Relaxed crystal structures

LiAg2VO4 (Pmn21), relaxed in r2SCAN+rVV10:
{"group": "Pmn2_1", "cell": {"a": 6.172, "b": 6.278, "c": 5.324}, "sites": [["Ag", "4b", 0.2446, 0.38, 0.99], ["Li", "2a", 0.5, 0.8645, 1.0115], ["V", "2a", 0, 0.8591, 0.0113], ["O", "4b", 0.2325, 0.7273, 0.9144], ["O", "2a", 0, 0.1074, 0.8807], ["O", "2a", 0.5, 0.1283, 0.8315]]}

LiTl2VO4 (Cmc21), relaxed in r2SCAN+rVV10:
{"group": "Cmc2_1", "cell": {"a": 5.806, "b": 11.141, "c": 7.915}, "sites": [["Tl", "4a", 0, 0.0559, 0], ["Tl", "4a", 0, 0.3898, 0.1464], ["Li", "4a", 0, 0.2149, 0.4461], ["V", "4a", 0, 0.3167, 0.7388], ["O", "4a", 0, 0.1662, 0.6947], ["O", "4a", 0, 0.383, 0.5425], ["O", "8b", 0.2381, 0.3574, 0.8526]]}

CsTl2VO4 (Imm2), relaxed in r2SCAN+rVV10:
{"group": "Imm2", "cell": {"a": 5.897, "b": 8.536, "c": 6.674}, "sites": [["Tl", "4d", 0, 0.2795, 0.49], ["Cs", "2b", 0, 0.5, -0.0053], ["V", "2a", 0, 0, -0.0302], ["O", "4c", 0.2441, 0, 0.1121], ["O", "4d", 0, 0.1652, 0.8249]]}

RbTl2VO4 (Imm2), relaxed in r2SCAN+rVV10:
{"group": "Imm2", "cell": {"a": 5.921, "b": 8.316, "c": 6.516}, "sites": [["Tl", "4d", 0, 0.2765, 0.505], ["Rb", "2b", 0, 0.5, 0.0004], ["V", "2a", 0, 0, -0.0017], ["O", "4c", 0.243, 0, 0.1433], ["O", "4d", 0, 0.1701, 0.8503]]}

NaTl2VO4 (P21/m), relaxed in r2SCAN+rVV10:
{"group": "P2_1/m", "cell": {"a": 6.032, "b": 5.866, "c": 7.739, "beta": 100.07}, "sites": [["Tl", "2e", 0.8353, 0.25, 0.5525], ["Tl", "2e", 0.382, 0.25, 0.8148], ["Na", "2e", 0.9004, 0.25, 0.0428], ["V", "2e", 0.3612, 0.25, 0.2646], ["O", "2e", 0.623, 0.25, 0.2078], ["O", "2e", 0.3946, 0.25, 0.4885], ["O", "4f", 0.2141, 0.0126, 0.1787]]}

Tl2AgVO4 (P21/m), relaxed in r2SCAN+rVV10:
{"group": "P2_1/m", "cell": {"a": 5.853, "b": 5.874, "c": 7.81, "beta": 96.32}, "sites": [["Tl", "2e", 0.8452, 0.25, 0.5396], ["Tl", "2e", 0.3751, 0.25, 0.8241], ["Ag", "2e", 0.9135, 0.25, 0.0295], ["V", "2e", 0.3611, 0.25, 0.2757], ["O", "2e", 0.6328, 0.25, 0.2145], ["O", "2e", 0.3855, 0.25, 0.4947], ["O", "4f", 0.2221, 0.0053, 0.1966]]}

KTl2VO4 (P21/m), relaxed in r2SCAN+rVV10:
{"group": "P2_1/m", "cell": {"a": 6.467, "b": 5.914, "c": 8.128, "beta": 101.25}, "sites": [["Tl", "2e", 0.84, 0.25, 0.5666], ["Tl", "2e", 0.4037, 0.25, 0.8006], ["K", "2e", 0.9004, 0.25, 0.0603], ["V", "2e", 0.3847, 0.25, 0.292], ["O", "2e", 0.6348, 0.25, 0.2546], ["O", "2e", 0.3994, 0.25, 0.504], ["O", "4f", 0.2536, 0.0126, 0.2025]]}

KTl2VO4 (P-1), relaxed in r2SCAN+rVV10:
{"group": "P-1", "cell": {"a": 6.455, "b": 5.963, "c": 8.124, "alpha": 89.18, "beta": 101.14, "gamma": 94.08}, "sites": [["Tl", "2i", 0.8337, 0.232, 0.5632], ["Tl", "2i", 0.3971, 0.2508, 0.798], ["K", "2i", 0.8958, 0.2471, 0.0586], ["V", "2i", 0.3816, 0.2659, 0.2903], ["O", "2i", 0.6321, 0.3023, 0.2505], ["O", "2i", 0.4009, 0.234, 0.5024], ["O", "2i", 0.2489, 0.0312, 0.1917], ["O", "2i", 0.2499, 0.5002, 0.2139]]}

CsTl2VO4 (P21/m), relaxed in r2SCAN+rVV10:
{"group": "P2_1/m", "cell": {"a": 7.911, "b": 6.021, "c": 8.03, "beta": 120.28}, "sites": [["Tl", "2e", 0.7748, 0.25, 0.6591], ["Cs", "2e", 0.3375, 0.25, 0.7585], ["Tl", "2e", 0.9128, 0.25, 0.1678], ["V", "2e", 0.3811, 0.25, 0.2159], ["O", "2e", 0.6008, 0.25, 0.2267], ["O", "2e", 0.4192, 0.25, 0.4445], ["O", "4f", 0.2557, 0.011, 0.0982]]}

RbTl2VO4 (P21/m), relaxed in r2SCAN+rVV10:
{"group": "P2_1/m", "cell": {"a": 8.196, "b": 5.915, "c": 7.764, "beta": 124.69}, "sites": [["Tl", "2e", 0.7882, 0.25, 0.6923], ["Rb", "2e", 0.3762, 0.25, 0.769], ["Tl", "2e", 0.9142, 0.25, 0.2376], ["V", "2e", 0.3725, 0.25, 0.1951], ["O", "2e", 0.6017, 0.25, 0.2381], ["O", "2e", 0.3998, 0.25, 0.4283], ["O", "4f", 0.2494, 0.0088, 0.055]]}
